Relaxed point defects in AlGa5O9 (P-3)

Each is one defect in a periodic cell, named by the atoms that it adds and removes. Nearby atoms may have rearranged, and its site needn't be the most stable one. Unless it was free, the lattice is the bulk crystal's, which may come from another functional.

One interstitial H atom (Al8Ga40HO72, charge +1), loosely relaxed in r2SCAN+rVV10:
121
Lattice="9.874 0 0 4.937 8.5511 0 0 0 13.3462" pbc="T T T"
Al 9.788 2.925 0.09
Al 4.947 2.859 0.206
Al 7.393 7.14 0.217
Al 12.343 7.126 0.195
O 8.114 0.098 1.043
O 5.9 1.47 1.044
O 3.243 2.679 1.049
O 8.18 2.726 1.024
O 10.568 4.364 1.022
O 3.427 5.746 1.045
O 8.363 5.756 1.045
O 10.669 6.971 1.038
O 3.169 0.13 1.063
O 10.675 1.557 1.113
O 5.643 4.378 1.051
O 5.721 6.989 1.051
Ga 12.332 4.274 1.83
H 10.683 2.16 1.919
Ga 7.403 4.283 1.86
Ga 9.915 8.529 1.85
Ga 14.754 8.474 1.909
Ga 7.4 1.427 2.492
Ga 4.93 5.663 2.493
Ga 9.866 5.687 2.49
Ga 2.622 1.352 2.567
O 11.535 2.891 3.194
O 4.286 1.286 3.316
O 9.12 1.283 3.307
O 6.668 2.984 3.297
O 3.938 4.235 3.287
O 8.906 4.259 3.296
O 11.596 5.531 3.287
O 6.656 5.562 3.295
O 4.196 7.226 3.311
O 9.13 7.259 3.283
O 6.436 8.549 3.275
O 11.391 8.524 3.289
Ga 7.41 7.113 4.128
Ga 12.344 7.102 4.133
Ga 9.855 2.841 4.178
Ga 4.967 2.861 4.155
Ga 2.479 4.278 4.71
Ga 7.412 4.276 4.712
Ga 4.936 8.542 4.731
Ga 9.898 8.537 4.721
O 10.628 1.544 5.544
O 3.429 2.835 5.515
O 5.689 4.148 5.542
O 10.636 4.135 5.528
O 8.167 5.825 5.537
O 13.103 5.822 5.538
O 5.917 7.12 5.536
O 10.853 7.106 5.534
O 8.16 8.425 5.525
O 13.091 8.417 5.545
O 5.697 1.548 5.552
O 8.376 2.849 5.553
Ga 2.475 1.418 6.385
Ga 7.411 1.418 6.391
Ga 4.944 5.7 6.387
Ga 9.882 5.689 6.383
Ga 7.413 7.124 6.95
Ga 4.944 2.845 6.958
Ga 9.881 2.843 6.968
Ga 12.347 7.122 6.955
O 1.725 0.123 7.786
O 6.66 0.121 7.788
O 3.97 1.424 7.785
O 8.91 1.422 7.792
O 1.726 2.723 7.787
O 6.659 2.722 7.79
O 4.193 4.397 7.784
O 9.132 4.401 7.784
O 6.439 5.704 7.786
O 11.377 5.698 7.783
O 4.192 6.996 7.789
O 9.13 7.001 7.782
Ga 4.94 -0.001 8.619
Ga 2.477 4.278 8.619
Ga 7.406 4.278 8.613
Ga 4.942 8.547 8.621
Ga 2.475 1.426 9.196
Ga 7.403 1.423 9.199
Ga 4.94 5.709 9.203
Ga 9.873 5.707 9.196
O 3.439 0.007 10.042
O 8.382 0.004 10.034
O 0.754 1.291 10.03
O 5.683 1.296 10.029
O 3.211 2.982 10.039
O 8.141 2.987 10.022
O 5.909 4.285 10.031
O 10.853 4.282 10.027
O 3.219 5.571 10.031
O 8.151 5.576 10.024
O 5.687 7.266 10.045
O 10.619 7.259 10.033
Ga 4.939 2.857 10.829
Ga 9.869 2.852 10.776
Ga 7.408 7.128 10.836
Ga 12.345 7.127 10.83
Ga 4.947 0.003 11.456
Ga 9.867 0.009 11.465
Ga 7.386 4.293 11.452
Ga 12.337 4.281 11.463
O 9.148 4.217 12.243
O 4.167 1.577 12.275
O 9.064 1.59 12.26
O 6.441 2.82 12.279
O 11.366 2.801 12.29
O 4.213 4.177 12.291
O 11.545 5.848 12.276
O 6.608 5.866 12.284
O 8.896 7.111 12.291
O 13.846 7.088 12.285
O 6.663 8.502 12.338
O 11.627 8.455 12.282
Al 7.393 1.429 13.109
Al 2.526 1.457 13.077
Al 4.931 5.706 13.112
Al 9.866 5.729 13.107

One interstitial H atom (Al8Ga40HO72, charge -1), loosely relaxed in r2SCAN+rVV10:
121
Lattice="9.874 0 0 4.937 8.5511 0 0 0 13.3462" pbc="T T T"
H 9.866 0.013 0.008
Al 4.93 2.863 0.219
Al 9.863 2.889 0.219
Al 7.424 7.129 0.217
Al 12.315 7.12 0.218
O 3.183 0.112 1.067
O 7.963 0.108 1.104
O 5.865 1.498 1.059
O 1.032 1.615 1.105
O 3.284 2.736 1.06
O 8.186 2.724 1.066
O 5.645 4.352 1.06
O 10.585 4.4 1.066
O 8.371 5.748 1.066
O 3.421 5.751 1.067
O 5.797 6.865 1.104
O 10.645 6.992 1.066
Ga 9.865 0.012 1.653
Ga 4.931 0.019 1.872
Ga 7.393 4.286 1.871
Ga 12.34 4.282 1.872
Ga 2.453 1.442 2.507
Ga 7.4 1.426 2.505
Ga 4.94 5.718 2.506
Ga 9.867 5.713 2.501
O 6.402 0.02 3.331
O 4.173 1.311 3.319
O 9.136 1.31 3.273
O 6.653 2.982 3.318
O 11.607 3.01 3.331
O 3.965 4.295 3.32
O 8.897 4.286 3.314
O 6.657 5.559 3.331
O 11.589 5.587 3.313
O 9.116 7.266 3.314
O 14.048 7.282 3.273
O 6.419 8.549 3.274
Ga 4.93 2.864 4.141
Ga 9.871 2.855 4.124
Ga 7.388 7.14 4.126
Ga 12.342 7.147 4.124
Ga 9.867 0.014 4.647
Ga 4.927 0.011 4.72
Ga 7.402 4.285 4.721
Ga 12.337 4.292 4.721
O 10.616 1.559 5.541
O 5.893 7.144 5.54
O 13.092 8.44 5.541
O 5.68 1.563 5.56
O 3.43 2.864 5.562
O 8.37 2.855 5.553
O 5.683 4.162 5.562
O 10.616 4.161 5.557
O 8.149 5.842 5.556
O 13.093 5.845 5.553
O 10.839 7.137 5.556
O 8.142 8.44 5.554
Ga 2.453 1.438 6.397
Ga 7.404 1.43 6.396
Ga 4.936 5.721 6.397
Ga 9.868 5.714 6.392
Ga 4.931 2.863 6.962
Ga 9.863 2.855 6.958
Ga 7.395 7.147 6.957
Ga 12.345 7.139 6.957
O 1.706 0.137 7.814
O 6.657 0.137 7.8
O 3.959 1.439 7.799
O 8.904 1.434 7.814
O 1.706 2.731 7.8
O 6.65 2.735 7.798
O 4.182 4.416 7.797
O 9.117 4.415 7.793
O 6.429 5.722 7.8
O 11.368 5.713 7.793
O 4.181 7.02 7.813
O 9.119 7.014 7.792
Ga 4.936 0.014 8.633
Ga 7.397 4.292 8.633
Ga 12.335 4.285 8.632
Ga 9.867 0.014 8.708
Ga 2.456 1.431 9.23
Ga 7.409 1.438 9.229
Ga 4.926 5.723 9.228
Ga 9.867 5.715 9.214
O 3.46 0.006 10.023
O 5.682 1.31 10.04
O 3.21 2.991 10.039
O 8.141 3.018 10.024
O 5.901 4.291 10.039
O 10.833 4.282 10.035
O 8.144 5.594 10.036
O 13.066 5.567 10.024
O 10.626 7.267 10.034
O 8.379 0.028 10.081
O 0.75 1.295 10.081
O 5.662 7.267 10.081
Ga 9.859 2.858 10.849
Ga 7.399 7.15 10.848
Ga 12.345 7.134 10.848
Ga 4.931 2.864 10.852
Ga 4.927 0.006 11.483
Ga 7.406 4.291 11.483
Ga 12.331 4.294 11.483
Ga 9.867 0.014 11.701
O 8.999 1.711 12.249
O 6.834 8.466 12.25
O 4.153 1.585 12.289
O 6.425 2.828 12.288
O 11.376 2.824 12.287
O 4.213 4.177 12.288
O 9.154 4.224 12.295
O 11.516 5.84 12.296
O 6.611 5.851 12.288
O 13.768 6.965 12.251
O 8.934 7.077 12.296
O 11.615 8.464 12.287
Al 7.373 1.448 13.135
Al 2.483 1.455 13.137
Al 4.935 5.687 13.138
Al 9.868 5.713 13.137

One interstitial H atom (Al18Ga90HO162, atomic moments summing to 0.7 μB), relaxed in r2SCAN+rVV10:
271
Lattice="-14.8109 0 0 -7.4055 -12.8266 0 -7.4055 4.2755 13.3462" pbc="T T T"
H -7.402 -12.823 0
Al -17.272 -9.973 0.219
Al -12.35 -9.971 0.219
Al -7.408 -9.963 0.218
Al -14.813 -5.709 0.219
Al -9.875 -5.701 0.22
Al -4.937 -5.701 0.22
Al -12.331 -1.43 0.218
Al -7.406 -1.424 0.22
Al -2.48 -1.434 0.218
O -16.316 -11.356 1.054
O -21.234 -11.313 1.079
O -11.39 -11.348 1.053
O -18.944 -10.114 1.052
O -14.022 -10.118 1.054
O -9.084 -10.12 1.055
O -16.564 -8.45 1.053
O -11.63 -8.451 1.054
O -6.692 -8.444 1.051
O -18.786 -7.08 1.054
O -13.848 -7.083 1.054
O -8.912 -7.079 1.054
O -16.489 -5.845 1.054
O -11.551 -5.843 1.054
O -6.612 -5.84 1.054
O -14.1 -4.19 1.052
O -9.159 -4.18 1.054
O -4.225 -4.177 1.054
O -16.316 -2.806 1.056
O -11.373 -2.809 1.052
O -6.447 -2.805 1.055
O -13.993 -1.606 1.079
O -9.081 -1.569 1.054
O -4.153 -1.572 1.052
O -11.629 0.1 1.055
O -6.692 0.099 1.054
O -1.802 0.095 1.079
Ga -19.749 -8.551 1.864
Ga -14.812 -8.55 1.866
Ga -9.876 -8.549 1.864
Ga -17.282 -4.276 1.864
Ga -12.345 -4.275 1.864
Ga -7.407 -4.275 1.866
Ga -14.813 0.001 1.879
Ga -9.874 0.001 1.864
Ga -4.938 0.002 1.864
Ga -19.742 -11.394 2.501
Ga -14.811 -11.402 2.496
Ga -9.883 -11.401 2.501
Ga -17.278 -7.126 2.496
Ga -12.342 -7.127 2.496
Ga -7.404 -7.125 2.495
Ga -14.807 -2.86 2.501
Ga -9.873 -2.852 2.495
Ga -4.938 -2.851 2.496
O -22.965 -11.533 3.303
O -18.023 -11.531 3.303
O -13.09 -11.532 3.303
O -20.491 -9.839 3.308
O -15.558 -9.844 3.302
O -10.623 -9.843 3.303
O -18.253 -8.551 3.302
O -13.317 -8.553 3.302
O -8.379 -8.553 3.3
O -20.493 -7.256 3.301
O -15.556 -7.257 3.303
O -10.619 -7.256 3.302
O -18.027 -5.569 3.302
O -13.089 -5.571 3.303
O -8.152 -5.569 3.302
O -15.786 -4.28 3.303
O -10.848 -4.278 3.3
O -5.911 -4.276 3.302
O -18.025 -2.981 3.301
O -13.086 -2.987 3.309
O -8.152 -2.981 3.302
O -15.556 -1.296 3.302
O -10.622 -1.294 3.3
O -5.686 -1.293 3.3
O -13.316 0.002 3.302
O -8.38 -0.002 3.301
O -3.449 -0.001 3.308
Ga -22.214 -9.975 4.133
Ga -17.278 -9.974 4.135
Ga -12.343 -9.977 4.135
Ga -19.747 -5.7 4.134
Ga -14.809 -5.702 4.135
Ga -9.873 -5.701 4.134
Ga -17.281 -1.424 4.133
Ga -12.341 -1.427 4.133
Ga -7.405 -1.426 4.134
Ga -14.81 -8.551 4.711
Ga -9.873 -8.55 4.71
Ga -19.747 -8.55 4.712
Ga -17.279 -4.277 4.71
Ga -12.34 -4.277 4.712
Ga -7.405 -4.276 4.711
Ga -14.81 0 4.714
Ga -9.873 0 4.71
Ga -4.938 -0.001 4.712
O -23.715 -9.978 5.546
O -18.778 -9.976 5.549
O -13.842 -9.977 5.55
O -21.467 -8.676 5.549
O -11.593 -8.677 5.549
O -18.998 -6.998 5.549
O -9.124 -6.998 5.548
O -21.247 -5.701 5.548
O -16.31 -5.702 5.549
O -11.372 -5.702 5.549
O -18.999 -4.401 5.548
O -14.061 -4.402 5.549
O -9.125 -4.402 5.548
O -16.53 -2.723 5.547
O -11.592 -2.723 5.549
O -6.656 -2.723 5.549
O -18.779 -1.427 5.549
O -13.841 -1.427 5.547
O -8.905 -1.426 5.548
O -16.531 -0.126 5.548
O -11.594 -0.126 5.546
O -6.657 -0.126 5.549
O -14.061 1.553 5.548
O -9.124 1.553 5.549
O -4.188 1.553 5.549
O -16.53 -8.676 5.55
O -14.061 -6.999 5.55
Ga -22.217 -7.124 6.387
Ga -17.281 -7.125 6.388
Ga -12.343 -7.125 6.388
Ga -14.812 -2.85 6.387
Ga -9.874 -2.85 6.387
Ga -19.749 -2.85 6.387
Ga -17.281 1.426 6.387
Ga -12.343 1.426 6.387
Ga -7.407 1.425 6.388
Ga -22.217 -9.975 6.958
Ga -17.281 -9.976 6.96
Ga -12.343 -9.976 6.96
Ga -19.749 -5.7 6.959
Ga -14.812 -5.7 6.96
Ga -9.874 -5.7 6.959
Ga -17.281 -1.425 6.958
Ga -12.343 -1.425 6.958
Ga -7.406 -1.426 6.959
O -25.435 -10.103 7.797
O -20.499 -10.103 7.797
O -15.563 -10.104 7.799
O -22.966 -8.424 7.797
O -18.029 -8.424 7.8
O -13.092 -8.424 7.799
O -20.719 -7.124 7.799
O -15.782 -7.124 7.799
O -10.844 -7.123 7.797
O -22.968 -5.827 7.798
O -18.032 -5.827 7.797
O -13.094 -5.828 7.8
O -20.499 -4.148 7.798
O -15.562 -4.148 7.797
O -10.625 -4.149 7.798
O -18.251 -2.848 7.798
O -13.313 -2.848 7.798
O -8.377 -2.849 7.798
O -20.499 -1.551 7.798
O -15.562 -1.551 7.796
O -10.625 -1.553 7.797
O -18.03 0.127 7.797
O -13.094 0.126 7.796
O -8.156 0.126 7.797
O -15.781 1.427 7.797
O -10.846 1.426 7.797
O -5.908 1.427 7.8
Ga -14.813 -8.55 8.633
Ga -24.686 -8.549 8.634
Ga -19.751 -8.55 8.636
Ga -22.219 -4.274 8.635
Ga -17.283 -4.273 8.634
Ga -12.344 -4.274 8.636
Ga -19.75 0 8.636
Ga -14.813 0.001 8.635
Ga -9.877 -0.001 8.634
Ga -22.219 -7.125 9.212
Ga -17.282 -7.123 9.214
Ga -12.343 -7.126 9.213
Ga -19.751 -2.849 9.212
Ga -14.814 -2.848 9.211
Ga -9.876 -2.85 9.212
Ga -17.28 1.426 9.211
Ga -12.346 1.424 9.211
Ga -7.41 1.425 9.213
O -16.308 -8.552 10.045
O -26.174 -8.549 10.038
O -21.244 -8.548 10.045
O -23.938 -7.257 10.046
O -19.002 -7.256 10.046
O -14.068 -7.254 10.044
O -21.471 -5.569 10.044
O -16.537 -5.563 10.038
O -11.598 -5.569 10.045
O -23.712 -4.274 10.045
O -18.775 -4.272 10.046
O -13.837 -4.27 10.044
O -21.471 -2.981 10.044
O -16.534 -2.98 10.044
O -11.596 -2.981 10.045
O -19.004 -1.294 10.044
O -14.067 -1.293 10.043
O -9.131 -1.295 10.045
O -21.244 0.002 10.046
O -16.306 0.003 10.044
O -11.371 0.001 10.044
O -19 1.293 10.044
O -14.065 1.294 10.044
O -9.132 1.289 10.038
O -16.533 2.982 10.043
O -11.6 2.981 10.043
O -6.658 2.983 10.043
Ga -14.816 -5.69 10.846
Ga -9.881 2.843 10.846
Ga -19.741 2.851 10.845
Ga -24.686 -5.699 10.851
Ga -19.75 -5.698 10.851
Ga -22.219 -1.425 10.851
Ga -17.282 -1.423 10.85
Ga -12.345 -1.424 10.85
Ga -14.812 2.852 10.85
Ga -24.685 -8.552 11.482
Ga -19.749 -8.551 11.482
Ga -14.811 -8.552 11.467
Ga -22.216 -4.275 11.481
Ga -17.278 -4.275 11.483
Ga -12.341 -4.274 11.482
Ga -19.747 -0.001 11.482
Ga -14.811 0 11.48
Ga -9.874 0 11.482
O -17.994 -8.651 12.291
O -27.821 -8.645 12.268
O -22.931 -8.649 12.293
O -25.47 -6.978 12.294
O -20.542 -6.981 12.292
O -15.63 -6.944 12.267
O -23.176 -5.745 12.291
O -18.25 -5.741 12.294
O -13.307 -5.745 12.291
O -25.398 -4.372 12.293
O -20.464 -4.37 12.292
O -15.523 -4.36 12.294
O -23.011 -2.71 12.292
O -18.072 -2.707 12.292
O -13.134 -2.705 12.292
O -20.712 -1.472 12.292
O -15.775 -1.467 12.292
O -10.837 -1.47 12.292
O -22.931 -0.106 12.295
O -17.993 -0.099 12.293
O -13.059 -0.1 12.293
O -20.539 1.569 12.291
O -15.601 1.568 12.293
O -10.679 1.564 12.294
O -18.233 2.797 12.293
O -13.308 2.806 12.292
O -8.389 2.764 12.268
Al -27.143 -7.117 13.129
Al -22.217 -7.126 13.127
Al -17.293 -7.12 13.128
Al -24.686 -2.849 13.127
Al -19.748 -2.849 13.127
Al -14.81 -2.841 13.127
Al -22.215 1.413 13.129
Al -17.273 1.421 13.127
Al -12.351 1.423 13.128
